Relaxed structures: Pbcn W2C(010) on P6222 NbSi2(10-11)

3 cells of W2C(010) on 2 of NbSi2(10-11), with [100] along [1-210]; the film is strained by +1.7% and −0.2% in the plane and −0.7% along its normal. The learned potential PET-MAD placed the film on the substrate, for up to three pairs of terminations. DFT then relaxed up to 6 Å on each side of the interface, with the rest of the substrate held and the rest of the film rigid, and the same atoms of each slab alone.

The interface (24 C, 24 Nb, 48 Si and 48 W atoms), relaxed in r2SCAN+rVV10:
144
Lattice="4.7846 0 0 0 15.5444 0 0 0 38.4" pbc="T T F"
Si 1.23 0.373 6.591
Si 3.622 8.146 6.591
Si 0.001 2.428 6.987
Si 2.394 10.2 6.987
Nb 3.591 0.05 7.591
Si 1.284 5.256 7.584
Nb 1.198 7.822 7.591
Si 3.676 13.029 7.584
Nb 2.405 2.959 8.088
Nb 0.013 10.731 8.088
Nb 3.617 6.009 8.704
Nb 1.225 13.781 8.704
Si 1.143 0.805 8.9
Si 3.535 8.578 8.9
Si 0.01 3.721 9.15
Si 2.402 11.493 9.15
Si 3.644 1.5 9.831
Si 1.252 9.272 9.831
Si 1.261 6.699 9.883
Si 3.654 14.471 9.883
Si 2.412 4.503 10.456
Si 0.019 12.275 10.456
Nb 1.192 2.276 11.027
Si 3.531 7.393 11.041
Nb 3.584 10.048 11.027
Si 1.139 15.165 11.041
Nb 0 5.209 11.608
Nb 2.393 12.981 11.608
Nb 3.588 0.395 12.184
Si 3.532 3.003 12.211
Nb 1.196 8.167 12.184
Si 1.14 10.776 12.211
Si 2.392 5.91 12.713
Si 0 13.682 12.713
Si 1.253 3.705 13.324
Si 3.645 11.477 13.324
Si 1.253 1.149 13.38
Si 3.645 8.921 13.38
Si 0 6.716 13.992
Si 2.392 14.488 13.992
Si 3.532 1.851 14.493
Nb 3.588 4.459 14.521
Si 1.14 9.623 14.493
Nb 1.196 12.231 14.521
Nb 2.393 7.428 15.116
Nb 0.011 15.19 15.111
Nb 1.194 2.602 15.676
Si 1.148 5.213 15.681
Nb 3.596 10.396 15.702
Si 3.548 12.994 15.706
Si 2.408 0.338 16.199
Si 4.781 8.129 16.217
Si 3.637 5.91 16.826
Si 3.659 3.385 16.889
Si 1.271 13.649 16.851
Si 1.271 11.134 16.977
Si 4.758 1.19 17.508
Si 2.375 8.936 17.482
Si 1.108 4.1 17.922
Nb 1.188 6.653 17.999
Si 3.536 11.856 17.997
Nb 3.623 14.44 18.013
Nb 2.34 1.87 18.499
Nb 4.78 9.554 18.59
Si 1.252 15.14 18.86
Si 3.467 7.406 19.113
Nb 3.551 4.832 19.199
Nb 1.19 12.61 19.419
Si 0.723 3.081 20.067
Si 3.152 10.95 20.17
Si 3.435 0.453 20.253
Si 1.233 7.841 20.294
C 3.891 6.429 20.729
C 4.639 11.957 21.131
C 4.681 1.601 21.214
W 3.15 3.042 21.238
W 0.908 5.315 21.238
W 3.464 13.649 21.226
W 3.51 8.546 21.348
W 1.007 10.228 21.318
W 1.003 15.372 21.315
C 2.153 4.224 22.695
W 3.427 5.893 22.669
W 1.042 12.821 22.701
W 0.918 2.488 22.838
C 2.262 9.392 22.829
W 3.483 11.114 22.84
C 2.253 14.529 22.774
W 3.462 0.71 22.87
W 1.053 7.679 22.856
W 0.987 5.075 24.222
W 3.477 13.678 24.24
C 2.19 1.62 24.271
W 3.412 3.356 24.261
C 2.266 6.757 24.253
W 3.477 8.492 24.286
W 1.01 10.253 24.291
C 2.211 11.981 24.261
W 1.008 15.406 24.275
W 3.394 0.738 25.783
W 1.049 2.509 25.8
C 4.616 4.206 25.799
W 3.407 5.914 25.787
W 1.071 7.65 25.785
C 4.626 9.377 25.819
W 3.412 11.109 25.782
W 1.058 12.849 25.782
C 4.617 14.564 25.812
C 4.623 1.609 27.265
W 3.39 3.329 27.292
W 1.071 5.069 27.292
C 4.623 6.791 27.265
W 3.39 8.51 27.292
W 1.071 10.251 27.292
C 4.623 11.972 27.265
W 3.39 13.692 27.292
W 1.071 15.432 27.292
W 3.455 0.743 28.79
W 1.007 2.477 28.789
C 2.23 4.202 28.802
W 3.455 5.924 28.79
W 1.007 7.658 28.789
C 2.23 9.383 28.802
W 3.455 11.106 28.79
W 1.007 12.84 28.789
C 2.23 14.564 28.802
C 2.229 1.609 30.313
W 3.441 3.315 30.296
W 1.022 5.079 30.3
C 2.229 6.79 30.313
W 3.441 8.496 30.296
W 1.022 10.26 30.3
C 2.229 11.972 30.313
W 3.441 13.678 30.296
W 1.022 15.441 30.3
W 3.628 0.709 31.623
W 0.828 2.503 31.624
W 3.628 5.89 31.623
W 0.828 7.684 31.624
W 3.628 11.071 31.623
W 0.828 12.866 31.624
C 4.622 4.199 31.911
C 4.622 9.38 31.911
C 4.622 14.562 31.911

The strained slab of Pbcn W2C(010) alone (24 C and 48 W atoms), relaxed in r2SCAN+rVV10:
72
Lattice="4.7846 0 0 0 15.5444 0 0 0 24" pbc="T T F"
C 4.611 1.601 6.591
C 4.611 6.782 6.592
C 4.611 11.963 6.592
W 3.663 3.325 6.864
W 0.775 5.058 6.864
W 3.663 8.506 6.864
W 0.775 10.24 6.864
W 3.663 13.688 6.864
W 0.775 15.421 6.863
C 2.219 4.192 8.164
C 2.219 9.374 8.164
C 2.219 14.555 8.164
W 3.457 0.705 8.26
W 0.982 2.497 8.258
W 3.457 5.886 8.259
W 0.982 7.679 8.258
W 3.457 11.068 8.259
W 0.982 12.86 8.258
C 2.219 1.601 9.722
W 3.431 3.314 9.725
W 1.007 5.07 9.724
C 2.219 6.783 9.722
W 3.431 8.496 9.725
W 1.007 10.251 9.724
C 2.219 11.964 9.722
W 3.431 13.677 9.725
W 1.007 15.433 9.724
W 3.397 0.725 11.239
W 1.042 2.478 11.239
W 3.397 5.906 11.239
W 1.042 7.66 11.239
W 3.397 11.088 11.239
W 1.042 12.841 11.239
C 4.612 4.192 11.268
C 4.612 9.373 11.268
C 4.611 14.555 11.268
C 4.612 1.602 12.725
C 4.612 6.783 12.725
C 4.612 11.965 12.725
W 3.378 3.321 12.752
W 1.059 5.062 12.753
W 3.378 8.503 12.752
W 1.059 10.243 12.753
W 3.378 13.684 12.752
W 1.059 15.425 12.753
W 0.996 2.469 14.25
W 0.996 7.651 14.25
W 0.996 12.832 14.25
W 3.444 0.736 14.251
C 2.219 4.194 14.263
W 3.444 5.917 14.251
C 2.219 9.376 14.263
W 3.444 11.098 14.251
C 2.219 14.557 14.263
C 2.217 1.601 15.773
W 3.43 3.308 15.757
W 1.01 5.071 15.761
C 2.217 6.783 15.773
W 3.43 8.489 15.757
W 1.01 10.253 15.761
C 2.217 11.964 15.773
W 3.43 13.67 15.757
W 1.01 15.434 15.761
W 3.617 0.701 17.084
W 0.817 2.495 17.085
W 3.617 5.883 17.084
W 0.817 7.677 17.085
W 3.617 11.064 17.084
W 0.817 12.858 17.085
C 4.611 4.192 17.372
C 4.611 9.373 17.372
C 4.611 14.555 17.372

The interface (24 C, 24 Nb, 48 Si and 48 W atoms), relaxed in r2SCAN+rVV10:
144
Lattice="4.7846 0 0 0 15.5444 0 0 0 38.4" pbc="T T F"
Si 2.862 5.175 6.557
Si 0.47 12.947 6.557
Si 3.628 7.456 6.673
Si 1.235 15.228 6.673
Si 0.146 2.126 7.222
Si 2.538 9.899 7.222
Nb 1.228 7.761 7.79
Nb 3.621 15.534 7.79
Si 1.091 5.229 8.002
Si 3.483 13.001 8.002
Nb 2.43 3.026 8.296
Nb 0.038 10.799 8.296
Si 1.209 0.794 8.991
Nb 3.606 5.984 9.032
Si 3.601 8.566 8.991
Nb 1.214 13.757 9.032
Si 4.783 3.65 9.424
Si 2.391 11.422 9.424
Si 3.65 1.486 10.054
Si 1.258 9.258 10.054
Si 1.271 6.721 10.158
Si 3.664 14.494 10.158
Si 2.387 4.492 10.736
Si 4.779 12.264 10.736
Nb 1.2 2.265 11.274
Si 3.53 7.42 11.279
Nb 3.593 10.037 11.274
Si 1.138 15.192 11.279
Nb 0 5.208 11.855
Nb 2.392 12.981 11.855
Nb 3.588 0.395 12.44
Nb 1.196 8.167 12.44
Si 3.532 3.003 12.467
Si 1.14 10.776 12.467
Si 2.392 5.91 12.969
Si 0 13.682 12.969
Si 1.253 1.149 13.636
Si 1.253 3.705 13.58
Si 3.645 8.921 13.636
Si 3.645 11.477 13.58
Si 0 6.716 14.248
Si 2.392 14.488 14.248
Si 1.134 9.638 14.74
Si 3.557 1.843 14.754
Nb 3.594 4.442 14.769
Nb 1.193 12.239 14.793
Nb 2.371 7.415 15.327
Nb 0.028 15.19 15.373
Nb 1.227 2.599 15.943
Si 1.148 5.212 15.976
Nb 3.567 10.398 15.964
Si 3.541 13.001 15.988
Si 4.766 8.098 16.413
Si 2.458 0.339 16.466
Si 3.644 5.897 17.028
Si 3.69 3.346 17.139
Si 1.289 13.689 17.127
Si 1.199 11.157 17.151
Si 2.286 8.913 17.667
Si 0.087 1.185 17.791
Nb 1.171 6.68 18.247
Si 1.136 4.085 18.294
Si 3.431 11.874 18.336
Nb 3.704 14.468 18.296
Nb 4.679 9.576 18.737
Nb 2.521 1.872 18.896
Si 3.555 7.373 19.192
Si 1.436 15.098 19.222
Nb 3.463 4.853 19.398
Nb 0.904 12.527 19.647
Si 2.311 10.278 19.781
Si 0.398 2.654 20.169
C 3.982 1.429 21.098
C 4.087 6.614 21.124
C 4.22 11.929 21.21
W 3.033 13.573 21.23
W 2.84 3.136 21.4
W 0.535 4.962 21.358
W 3.091 8.439 21.385
W 0.432 10.148 21.435
W 0.336 15.289 21.351
W 0.557 7.519 22.712
W 2.94 11.046 22.716
C 1.75 14.485 22.712
W 2.926 0.643 22.811
W 0.433 2.382 22.836
W 2.952 5.792 22.758
C 1.753 9.268 22.809
W 0.565 12.763 22.807
C 1.7 4.088 22.867
W 2.975 13.591 24.237
C 1.696 1.501 24.289
W 2.925 3.223 24.322
W 0.485 4.982 24.293
C 1.745 6.673 24.26
W 2.946 8.389 24.294
W 0.536 10.156 24.318
C 1.756 11.873 24.28
W 0.502 15.313 24.267
W 2.897 0.621 25.79
W 0.549 2.387 25.808
C 4.116 4.099 25.836
W 2.901 5.818 25.794
W 0.547 7.549 25.773
C 4.124 9.268 25.828
W 2.92 10.991 25.78
W 0.558 12.736 25.788
C 4.119 14.452 25.817
C 4.12 1.504 27.276
W 2.887 3.223 27.303
W 0.568 4.964 27.304
C 4.12 6.685 27.276
W 2.887 8.405 27.303
W 0.568 10.145 27.304
C 4.12 11.867 27.276
W 2.887 13.586 27.303
W 0.568 15.327 27.304
W 2.952 0.637 28.801
W 0.504 2.371 28.8
C 1.727 4.096 28.814
W 2.952 5.819 28.801
W 0.504 7.553 28.8
C 1.727 9.277 28.814
W 2.952 11 28.801
W 0.504 12.734 28.8
C 1.727 14.459 28.814
C 1.726 1.503 30.324
W 2.938 3.209 30.307
W 0.519 4.973 30.312
C 1.726 6.685 30.324
W 2.938 8.391 30.307
W 0.519 10.154 30.312
C 1.726 11.866 30.324
W 2.938 13.572 30.307
W 0.519 15.336 30.312
W 3.125 0.603 31.635
W 0.325 2.397 31.636
W 3.125 5.784 31.635
W 0.325 7.579 31.636
W 3.125 10.966 31.635
W 0.325 12.76 31.636
C 4.119 4.093 31.923
C 4.119 9.275 31.923
C 4.119 14.456 31.923

The interface (24 C, 24 Nb, 48 Si and 48 W atoms), relaxed in r2SCAN+rVV10:
144
Lattice="4.7846 0 0 0 15.5444 0 0 0 38.4" pbc="T T F"
Si 1.23 0.373 6.558
Si 3.622 8.146 6.558
Si 0.001 2.428 6.954
Si 2.394 10.2 6.954
Nb 3.591 0.05 7.557
Si 1.284 5.256 7.55
Nb 1.198 7.822 7.557
Si 3.676 13.029 7.55
Nb 2.405 2.959 8.055
Nb 0.013 10.731 8.055
Nb 3.617 6.009 8.67
Nb 1.225 13.781 8.67
Si 1.143 0.805 8.867
Si 3.535 8.578 8.867
Si 0.01 3.721 9.116
Si 2.402 11.493 9.116
Si 3.644 1.5 9.797
Si 1.261 6.699 9.85
Si 1.252 9.272 9.797
Si 3.654 14.471 9.85
Si 2.412 4.503 10.422
Si 0.019 12.275 10.422
Nb 1.192 2.276 10.993
Si 3.531 7.393 11.007
Nb 3.584 10.048 10.993
Si 1.139 15.165 11.007
Nb 0 5.209 11.574
Nb 2.393 12.981 11.574
Nb 3.588 0.395 12.15
Nb 1.196 8.167 12.15
Si 3.532 3.003 12.177
Si 1.14 10.776 12.177
Si 2.392 5.91 12.679
Si 0 13.682 12.679
Si 1.253 1.149 13.346
Si 1.253 3.705 13.291
Si 3.645 8.921 13.346
Si 3.645 11.477 13.291
Si 0 6.716 13.958
Si 2.392 14.488 13.958
Si 3.532 1.851 14.459
Nb 3.588 4.459 14.487
Si 1.14 9.623 14.459
Nb 1.196 12.231 14.487
Nb 0.001 15.183 15.043
Nb 2.401 7.413 15.089
Si 3.546 12.945 15.64
Nb 1.198 2.615 15.662
Si 1.139 5.219 15.709
Nb 3.569 10.351 15.664
Si 2.382 0.361 16.152
Si 0 8.125 16.18
Si 1.245 11.105 16.843
Si 1.292 13.679 16.756
Si 3.673 3.368 16.861
Si 3.639 5.926 16.876
Si 0.013 1.108 17.421
Si 2.391 8.945 17.544
Nb 3.66 14.423 17.794
Si 1.201 4.098 18.011
Nb 1.182 6.713 17.997
Si 3.507 11.857 18.003
Nb 2.433 1.861 18.578
Nb 0.025 9.739 18.7
Nb 1.154 12.565 19.104
Si 1.357 15.119 19.116
Si 3.575 7.447 19.204
Nb 3.642 4.75 19.303
Si 0.015 2.344 19.459
Si 2.334 10.213 19.721
Si 3.668 14.057 20.233
Si 1.426 5.813 20.305
C 0.02 10.034 21.134
C 4.754 4.981 21.274
W 1.208 8.381 21.278
W 3.649 11.692 21.332
C 0.006 15.384 21.261
W 3.49 1.423 21.43
W 1.255 3.29 21.391
W 1.305 13.798 21.515
W 3.489 6.63 21.572
W 1.31 10.963 22.669
C 4.748 2.364 22.754
W 3.563 4.103 22.826
C 0.034 7.562 22.827
W 3.592 9.26 22.811
C 0.082 12.702 22.776
W 1.195 0.653 22.888
W 1.18 5.799 22.919
W 3.593 14.451 22.868
W 1.163 3.218 24.316
W 1.186 8.437 24.336
C 2.394 10.161 24.309
W 3.658 11.86 24.31
W 3.613 1.495 24.376
C 2.412 4.946 24.381
W 3.634 6.678 24.405
W 1.174 13.601 24.398
C 2.398 15.313 24.377
C 2.386 2.372 25.826
W 3.625 4.077 25.849
C 2.393 7.571 25.832
W 3.64 9.284 25.813
W 1.179 11.006 25.814
C 2.428 12.714 25.814
W 3.64 14.453 25.847
W 1.172 0.643 25.851
W 1.173 5.834 25.852
W 3.556 1.506 27.368
W 1.251 3.237 27.371
C 0.01 4.961 27.379
W 3.556 6.688 27.368
W 1.251 8.418 27.371
C 0.01 10.143 27.379
W 3.556 11.869 27.368
W 1.251 13.6 27.371
C 0.01 15.324 27.379
W 1.252 0.635 28.831
C 0.01 2.372 28.837
W 3.551 4.107 28.83
W 1.252 5.817 28.831
C 0.01 7.553 28.837
W 3.551 9.289 28.83
W 1.252 10.998 28.831
C 0.01 12.735 28.837
W 3.551 14.47 28.83
W 3.695 1.478 30.418
W 1.107 3.267 30.42
C 2.401 4.964 30.409
W 3.695 6.66 30.418
W 1.107 8.448 30.42
C 2.401 10.145 30.409
W 3.695 11.841 30.418
W 1.107 13.63 30.42
C 2.401 15.327 30.409
W 1.124 0.815 31.619
W 3.671 3.928 31.621
W 1.124 5.996 31.619
W 3.671 9.109 31.621
W 1.124 11.178 31.619
W 3.671 14.291 31.621
C 2.403 2.368 31.953
C 2.403 7.55 31.953
C 2.403 12.731 31.953

The strained slab of Pbcn W2C(010) alone (24 C and 48 W atoms), relaxed in r2SCAN+rVV10:
72
Lattice="4.7846 0 0 0 15.5444 0 0 0 24" pbc="T T F"
C 0.008 4.934 6.646
C 0.008 10.116 6.646
C 0.008 15.297 6.646
W 3.512 1.314 6.977
W 1.288 3.372 6.977
W 3.512 6.495 6.977
W 1.288 8.554 6.977
W 3.512 11.677 6.977
W 1.288 13.735 6.977
W 1.29 0.64 8.157
C 0.008 2.343 8.163
W 3.51 4.046 8.157
W 1.29 5.821 8.157
C 0.008 7.525 8.163
W 3.51 9.228 8.157
W 1.29 11.003 8.157
C 0.008 12.706 8.163
W 3.51 14.409 8.157
C 2.4 4.934 9.729
C 2.4 10.115 9.729
C 2.4 15.297 9.729
W 3.663 1.499 9.768
W 1.137 3.187 9.768
W 3.663 6.681 9.768
W 1.137 8.369 9.768
W 3.663 11.862 9.768
W 1.137 13.55 9.768
W 1.178 0.604 11.24
C 2.4 2.343 11.215
W 3.622 4.082 11.239
W 1.178 5.785 11.24
C 2.4 7.525 11.215
W 3.622 9.264 11.239
W 1.178 10.967 11.24
C 2.4 12.706 11.215
W 3.622 14.445 11.239
W 3.554 1.478 12.764
W 1.248 3.209 12.767
C 0.007 4.934 12.775
W 3.554 6.66 12.764
W 1.248 8.39 12.767
C 0.007 10.115 12.775
W 3.554 11.841 12.764
W 1.248 13.572 12.767
C 0.007 15.296 12.775
W 1.249 0.608 14.227
C 0.008 2.344 14.233
W 3.549 4.08 14.226
W 1.249 5.789 14.227
C 0.008 7.526 14.233
W 3.549 9.261 14.226
W 1.249 10.971 14.227
C 0.008 12.707 14.233
W 3.549 14.443 14.226
W 3.692 1.451 15.814
W 1.105 3.239 15.816
C 2.398 4.936 15.805
W 3.692 6.632 15.814
W 1.105 8.421 15.816
C 2.398 10.117 15.805
W 3.692 11.814 15.814
W 1.105 13.602 15.816
C 2.398 15.299 15.805
W 1.121 0.787 17.015
W 3.669 3.9 17.017
W 1.121 5.969 17.015
W 3.669 9.082 17.017
W 1.121 11.15 17.015
W 3.669 14.263 17.017
C 2.4 2.34 17.349
C 2.4 7.522 17.349
C 2.4 12.703 17.349
